Relaxed structures: R-3m Ca2AsI(0001) on F-43m GaN(110)

4 cells of Ca2AsI(0001) on 5 of GaN(110), with [11-20] along [001]; the film is strained by +5.0% and +2.9% in the plane and −2.7% along its normal. The learned potential PET-MAD placed the film on the substrate, for up to three pairs of terminations. DFT then relaxed up to 6 Å on each side of the interface, with the rest of the substrate held and the rest of the film rigid, and the same atoms of each slab alone.

The interface (12 As, 24 Ca, 60 Ga, 12 I and 60 N atoms), relaxed in r2SCAN+rVV10:
168
Lattice="0 4.4965 0 -15.8976 0 0 0 0 56" pbc="T T F"
N -15.895 3.362 7.603
N -12.715 3.362 7.603
N -9.536 3.362 7.603
N -6.356 3.362 7.603
N -3.177 3.362 7.603
Ga -14.306 2.466 7.831
Ga -11.126 2.466 7.831
Ga -7.947 2.466 7.831
Ga -4.767 2.466 7.831
Ga -1.588 2.466 7.831
Ga -15.896 0.015 9.161
Ga -12.716 0.015 9.161
Ga -9.537 0.015 9.161
Ga -6.357 0.015 9.161
Ga -3.177 0.015 9.161
N -14.306 1.116 9.201
N -11.127 1.116 9.201
N -7.947 1.116 9.201
N -4.768 1.116 9.201
N -1.588 1.116 9.201
Ga -14.307 2.258 10.813
Ga -11.127 2.258 10.813
Ga -7.948 2.258 10.813
Ga -4.768 2.258 10.813
Ga -1.589 2.258 10.813
N -12.717 3.382 10.786
N -9.538 3.382 10.786
N -6.358 3.382 10.786
N -3.179 3.382 10.786
N 0.001 3.382 10.786
Ga -12.718 0 12.379
Ga -9.539 0 12.379
Ga -6.359 0 12.379
Ga -3.179 0 12.379
Ga 0 0 12.379
N -14.308 1.124 12.379
N -11.128 1.124 12.379
N -7.949 1.124 12.379
N -4.769 1.124 12.379
N -1.59 1.124 12.379
Ga -14.308 2.248 13.969
Ga -11.128 2.248 13.969
Ga -7.949 2.248 13.969
Ga -4.769 2.248 13.969
Ga -1.59 2.248 13.969
N -12.718 3.372 13.969
N -9.539 3.372 13.969
N -6.359 3.372 13.969
N -3.179 3.372 13.969
N 0 3.372 13.969
Ga -12.718 0 15.558
Ga -9.539 0 15.558
Ga -6.359 0 15.558
Ga -3.179 0 15.558
Ga 0 0 15.558
N -14.308 1.124 15.558
N -11.128 1.124 15.558
N -7.949 1.124 15.558
N -4.769 1.124 15.558
N -1.59 1.124 15.558
Ga -14.308 2.248 17.148
Ga -11.128 2.248 17.148
Ga -7.949 2.248 17.148
Ga -4.769 2.248 17.148
Ga -1.59 2.248 17.148
N -12.718 3.372 17.148
N -9.539 3.372 17.148
N -6.359 3.372 17.148
N -3.179 3.372 17.148
N 0 3.372 17.148
Ga -12.718 0 18.738
Ga -9.539 0 18.738
Ga -6.359 0 18.738
Ga -3.179 0 18.738
Ga 0 0 18.738
N -14.308 1.124 18.738
N -11.128 1.124 18.738
N -7.949 1.124 18.738
N -4.769 1.124 18.738
N -1.59 1.124 18.738
Ga -14.302 2.249 20.317
Ga -11.127 2.243 20.335
Ga -7.95 2.243 20.334
Ga -4.776 2.247 20.324
Ga -1.591 2.246 20.326
N -12.714 3.37 20.321
N -9.539 3.368 20.324
N -6.362 3.37 20.323
N -3.181 3.366 20.317
N -0.002 3.365 20.314
Ga -15.896 0.009 21.875
Ga -12.714 0.005 21.901
Ga -6.364 0.003 21.905
Ga -3.184 0.006 21.881
N -14.307 1.127 21.888
N -11.126 1.128 21.927
N -7.952 1.127 21.923
N -4.771 1.127 21.905
N -1.592 1.126 21.916
Ga -9.54 4.495 21.902
Ga -14.302 2.267 23.501
Ga -4.777 2.262 23.528
Ga -1.589 2.256 23.538
N -9.544 3.35 23.515
N -12.714 3.362 23.498
N -6.362 3.363 23.504
N -3.172 3.355 23.488
N -0.011 3.357 23.478
Ga -11.139 2.247 23.567
Ga -7.945 2.252 23.559
Ga -15.893 0.215 24.831
Ga -3.176 0.212 24.84
Ga -12.741 0.159 24.943
Ga -9.543 0.211 24.875
Ga -6.351 0.163 24.951
N -14.322 1.125 25.016
N -11.141 1.098 25.144
N -7.951 1.107 25.122
N -4.751 1.117 25.064
N -1.587 1.111 25.143
I -5.954 3.277 27.345
I -13.486 3.293 27.35
Ca -4.466 1.043 29.082
Ca -12.283 1.053 29.201
Ca -0.198 3.308 29.219
Ca -8.229 3.314 29.39
As -2.951 3.306 30.413
As -10.896 3.311 30.605
As -14.909 1.068 30.654
As -6.953 1.07 30.745
Ca -1.687 1.06 31.889
Ca -9.608 1.065 32.045
Ca -13.557 3.313 32.016
Ca -5.544 3.313 32.001
I -12.239 1.066 34.192
I -4.29 1.066 34.192
I -8.264 3.314 34.192
I -0.316 3.314 34.192
Ca -14.891 1.065 36.401
Ca -6.942 1.065 36.401
Ca -10.917 3.314 36.401
Ca -2.968 3.314 36.401
As -9.588 1.066 37.793
As -1.64 1.066 37.793
As -13.563 3.314 37.793
As -5.614 3.314 37.793
Ca -12.234 1.065 39.186
Ca -4.285 1.065 39.186
Ca -8.259 3.314 39.186
Ca -0.311 3.314 39.186
I -14.889 1.066 41.393
I -6.94 1.066 41.393
I -10.914 3.314 41.393
I -2.965 3.314 41.393
Ca -13.633 3.311 43.558
Ca -5.684 3.311 43.558
Ca -9.516 1.062 43.653
Ca -1.568 1.062 43.653
As -12.225 1.061 44.836
As -4.277 1.061 44.836
As -8.271 3.312 45.129
As -0.323 3.312 45.129
Ca -11.067 3.308 46.272
Ca -3.118 3.308 46.272
Ca -14.672 1.064 46.488
Ca -6.724 1.064 46.488
I -13.374 3.315 48.426
I -5.425 3.315 48.426

The strained slab of R-3m Ca2AsI(0001) alone (12 As, 24 Ca and 12 I atoms), relaxed in r2SCAN+rVV10:
48
Lattice="0 4.4965 0 -15.8976 0 0 0 0 34.56" pbc="T T F"
I -13.756 3.313 6.65
I -5.81 3.313 6.649
Ca -12.454 1.065 8.596
Ca -4.506 1.065 8.594
Ca -8.111 3.313 8.813
Ca -0.161 3.313 8.812
As -10.905 3.313 9.94
As -2.956 3.313 9.938
As -14.902 1.064 10.235
As -6.954 1.065 10.234
Ca -9.657 1.064 11.421
Ca -1.709 1.064 11.419
Ca -13.491 3.312 11.516
Ca -5.541 3.313 11.514
I -12.232 1.062 13.678
I -4.283 1.062 13.678
I -8.257 3.311 13.678
I -0.308 3.311 13.678
Ca -14.884 1.062 15.887
Ca -6.935 1.062 15.887
Ca -10.909 3.31 15.887
Ca -2.961 3.31 15.887
As -9.581 1.062 17.279
As -1.632 1.062 17.279
As -13.556 3.311 17.279
As -5.607 3.311 17.279
Ca -12.226 1.062 18.672
Ca -4.278 1.062 18.672
Ca -8.252 3.31 18.672
Ca -0.303 3.31 18.672
I -14.881 1.062 20.879
I -6.932 1.062 20.879
I -10.907 3.311 20.879
I -2.958 3.311 20.879
Ca -13.626 3.307 23.045
Ca -5.677 3.307 23.045
Ca -9.509 1.058 23.14
Ca -1.56 1.058 23.14
As -12.218 1.057 24.322
As -4.269 1.057 24.322
As -8.264 3.308 24.616
As -0.315 3.308 24.616
Ca -11.06 3.304 25.758
Ca -3.111 3.304 25.758
Ca -14.665 1.06 25.974
Ca -6.716 1.06 25.974
I -13.367 3.311 27.912
I -5.418 3.311 27.912
